Relaxed crystal structures

Pr3Si2B15 (Pmma), relaxed in PBEsol:
{"group": "Pmma", "cell": {"a": 4.123, "b": 4.127, "c": 52.885}, "sites": [["Pr", "2f", 0.25, 0.5, 0.9653], ["Pr", "2f", 0.25, 0.5, 0.8904], ["Pr", "2f", 0.25, 0.5, 0.8123], ["Pr", "2f", 0.25, 0.5, 0.7345], ["Pr", "2f", 0.25, 0.5, 0.6562], ["Pr", "2f", 0.25, 0.5, 0.5822], ["Si", "2e", 0.25, 0, 0.0095], ["Si", "2e", 0.25, 0, 0.4438], ["Si", "2e", 0.25, 0, 0.5342], ["Si", "2f", 0.25, 0.5, 0.5114], ["B", "2e", 0.25, 0, 0.0469], ["B", "2e", 0.25, 0, 0.0941], ["B", "2e", 0.25, 0, 0.1252], ["B", "2e", 0.25, 0, 0.172], ["B", "2e", 0.25, 0, 0.2031], ["B", "2e", 0.25, 0, 0.25], ["B", "2e", 0.25, 0, 0.2811], ["B", "2e", 0.25, 0, 0.3279], ["B", "2e", 0.25, 0, 0.359], ["B", "2e", 0.25, 0, 0.4063], ["B", "4i", 0.5501, 0, 0.0706], ["B", "4k", 0.25, 0.3008, 0.0709], ["B", "4i", 0.5502, 0, 0.1486], ["B", "4k", 0.25, 0.3003, 0.1486], ["B", "4i", 0.5503, 0, 0.2265], ["B", "4k", 0.25, 0.3003, 0.2266], ["B", "4i", 0.5501, 0, 0.3045], ["B", "4k", 0.25, 0.3002, 0.3045], ["B", "4i", 0.5496, 0, 0.3827], ["B", "4k", 0.25, 0.3007, 0.3821]]}
